Relaxed point defects in RuGa2 (Fddd)

Each is one defect in a periodic cell, named by the atoms that it adds and removes. Nearby atoms may have rearranged, and its site needn't be the most stable one. Unless it was free, the lattice is the bulk crystal's, which may come from another functional.

One interstitial Ru atom (Ga32Ru17, charge -4), loosely relaxed in r2SCAN:
49
Lattice="-8.1862 -4.7267 0 8.1862 -4.7267 0 0 -4.7267 8.6814" pbc="T T T"
Ru 0.052 -9.153 0.05
Ru 3.826 -7.112 0.023
Ga -2.661 -4.917 0.021
Ga 2.692 -4.832 0.042
Ga -2.109 -2.47 0.005
Ga -1.239 -7.084 0.053
Ga 5.644 -4.658 0.09
Ru 0.093 -2.316 0.118
Ru -3.706 -7.212 0.18
Ga -7.453 -5.886 2.146
Ga -4.675 -5.903 2.129
Ga -0.63 -3.553 2.138
Ga -0.644 -8.27 2.246
Ru 2.06 -8.263 2.216
Ru 6.086 -5.955 2.237
Ga 0.652 -5.948 2.202
Ga 3.408 -5.93 2.237
Ga -3.454 -3.589 2.204
Ru 2.115 -3.559 2.165
Ga -3.375 -8.348 2.305
Ru -2.009 -5.869 2.284
Ru -0.018 -11.759 4.332
Ga -5.509 -7.031 4.308
Ga 1.358 -4.652 4.269
Ga -1.419 -9.442 4.356
Ga 1.329 -9.396 4.368
Ru -0.031 -7.068 4.386
Ga 2.66 -7.105 4.393
Ga 5.463 -7.105 4.384
Ga -2.707 -7.048 4.411
Ru -4.109 -4.78 4.365
Ga -1.357 -4.72 4.4
Ru 4.078 -4.741 4.37
Ru 1.987 -5.764 6.363
Ga -0.703 -10.642 6.489
Ru 2.053 -10.566 6.461
Ru -2.185 -8.355 6.506
Ga -7.571 -8.261 6.453
Ga -4.833 -8.267 6.46
Ga 3.494 -8.299 6.51
Ru 6.124 -8.304 6.497
Ga -3.531 -10.67 6.562
Ga 0.613 -8.251 6.61
Ga -3.49 -5.901 6.574
Ga -0.653 -5.921 6.649
Ga 2.283 -7.086 8.405
Ga 1.305 -11.781 8.654
Ru -0.005 -9.694 8.672
Ga -5.552 -9.348 8.671

One interstitial Ru atom (Ga32Ru17, charge +5, atomic moments summing to 1 μB), loosely relaxed in r2SCAN:
49
Lattice="-8.1862 -4.7267 0 8.1862 -4.7267 0 0 -4.7267 8.6814" pbc="T T T"
Ga 2.785 -4.946 0.014
Ru 0.875 -1.711 1.403
Ga -0.839 -8.068 2.007
Ga 0.68 -5.951 2.149
Ga 3.521 -5.986 2.143
Ru -2.075 -5.897 2.124
Ga -3.475 -3.589 2.137
Ru 2.009 -8.365 2.174
Ga -3.493 -8.312 2.162
Ga -4.762 -5.932 2.186
Ru 6.221 -5.872 2.164
Ru 2.092 -3.684 2.152
Ga -0.702 -3.607 2.17
Ga 0.209 -9.819 3.162
Ga -5.562 -7.129 4.326
Ga -2.75 -7.052 4.308
Ru -0.03 -7.116 4.292
Ga 5.5 -7.144 4.307
Ga 2.739 -6.974 4.279
Ru -3.998 -4.753 4.306
Ga -1.373 -4.779 4.327
Ga 1.355 -4.759 4.309
Ru 4.041 -4.76 4.312
Ru -0.013 -2.508 4.326
Ga -1.71 -9.409 4.448
Ga 1.832 -9.207 4.651
Ga 0.346 -8.396 6.38
Ru 2.042 -5.884 6.437
Ga -3.465 -10.65 6.488
Ga -0.612 -10.741 6.452
Ru 2.06 -10.727 6.531
Ga -7.513 -8.32 6.485
Ga -4.788 -8.311 6.504
Ru -2.125 -8.255 6.536
Ga 3.571 -8.299 6.467
Ru 6.144 -8.286 6.478
Ga -3.444 -5.96 6.513
Ga -0.649 -5.908 6.474
Ga 1.668 -7.56 8.172
Ga -1.47 -11.739 8.572
Ru -0.002 -9.474 8.65
Ga 5.508 -9.453 8.645
Ru 8.11 -9.427 8.605
Ga 1.366 -11.884 8.669
Ga -5.575 -9.562 8.672
Ga -2.748 -9.431 8.67
Ru -4.09 -7.143 8.667
Ga -1.355 -7.09 8.663
Ru 4.068 -7.128 8.67

One interstitial Ru atom (Ga32Ru17, charge -3, atomic moments summing to 1 μB), loosely relaxed in r2SCAN:
49
Lattice="-8.1862 -4.7267 0 8.1862 -4.7267 0 0 -4.7267 8.6814" pbc="T T T"
Ru 0.054 -9.171 0.044
Ru 3.842 -7.104 0.023
Ga -2.663 -4.951 0.008
Ga 2.695 -4.839 0.04
Ga -2.075 -2.562 0.044
Ga -1.231 -7.068 0.065
Ga 5.638 -4.698 0.09
Ru 0.098 -2.163 0.138
Ru -3.701 -7.229 0.171
Ga -4.675 -5.911 2.114
Ru 2.079 -3.551 2.148
Ga -0.628 -3.528 2.143
Ga -0.674 -8.272 2.243
Ru 2.031 -8.268 2.188
Ru 6.078 -5.96 2.248
Ga -7.451 -5.868 2.242
Ga 0.635 -5.942 2.201
Ga 3.397 -5.934 2.232
Ga -3.465 -3.599 2.198
Ga -3.385 -8.358 2.299
Ru -2.013 -5.876 2.279
Ga -5.509 -7.033 4.305
Ga 1.361 -4.657 4.272
Ru -0.017 -11.77 4.354
Ga -1.42 -9.446 4.356
Ga 1.347 -9.373 4.398
Ru -0.022 -7.073 4.381
Ga 2.665 -7.105 4.381
Ga 5.465 -7.119 4.387
Ga -2.713 -7.048 4.403
Ru -4.106 -4.782 4.366
Ru 4.071 -4.756 4.365
Ga -1.359 -4.705 4.382
Ru 1.983 -5.776 6.36
Ga -0.686 -10.631 6.496
Ru 2.05 -10.58 6.468
Ga -7.544 -8.261 6.458
Ga -4.827 -8.276 6.457
Ru -2.181 -8.348 6.495
Ga 3.501 -8.299 6.508
Ru 6.155 -8.313 6.519
Ga -3.526 -10.675 6.551
Ga 0.614 -8.217 6.615
Ga -3.487 -5.91 6.578
Ga -0.68 -5.916 6.579
Ga 2.275 -7.127 8.398
Ga 1.308 -11.756 8.649
Ru -0.008 -9.62 8.68
Ga -5.549 -9.357 8.653

One interstitial Ga atom (Ga33Ru16, charge -1), relaxed in r2SCAN:
49
Lattice="-8.1862 -4.7267 0 8.1862 -4.7267 0 0 -4.7267 8.6814" pbc="T T T"
Ga 1.472 -6.97 0
Ga 2.864 -4.716 0.039
Ga 5.481 -4.672 0.044
Ru 8.09 -4.692 0.019
Ga -1.336 -2.212 0
Ga -1.359 -7.112 0.059
Ru 4.142 -6.982 0.051
Ru 4.161 -2.443 0.06
Ga -5.929 -4.742 0.208
Ga -1.94 -4.611 0.415
Ru 2.008 -8.177 2.215
Ga -7.524 -5.893 2.176
Ga -4.672 -5.9 2.157
Ga 0.647 -5.908 2.16
Ga 3.445 -5.895 2.228
Ru 6.177 -5.863 2.189
Ga -3.502 -3.574 2.152
Ga -0.496 -3.506 2.192
Ru 2.119 -3.482 2.159
Ga -3.407 -8.293 2.269
Ga -0.678 -8.249 2.251
Ru -2.094 -6.042 2.339
Ga 5.588 -7.194 4.217
Ga -5.484 -6.973 4.249
Ga 1.425 -9.396 4.335
Ga -1.323 -4.755 4.343
Ga 1.473 -4.692 4.321
Ga -1.349 -9.495 4.413
Ru 4.142 -9.439 4.388
Ru -8.126 -7.081 4.369
Ga 2.769 -7.08 4.398
Ru 0.102 -7.038 4.368
Ru 4.149 -4.789 4.394
Ga -2.662 -7.134 4.468
Ga -3.244 -10.888 6.315
Ga -4.843 -8.077 6.326
Ru 2.13 -10.596 6.468
Ga -7.505 -8.271 6.522
Ga 3.467 -8.294 6.536
Ru 6.215 -8.293 6.504
Ga 0.705 -8.242 6.452
Ga -3.356 -5.88 6.546
Ga -0.581 -5.905 6.49
Ru 2.145 -5.766 6.522
Ga -0.541 -10.638 6.581
Ru -2.044 -8.339 6.589
Ga -3.886 -9.428 7.972
Ru 0.336 -9.374 8.614
Ga 1.486 -7.129 8.627
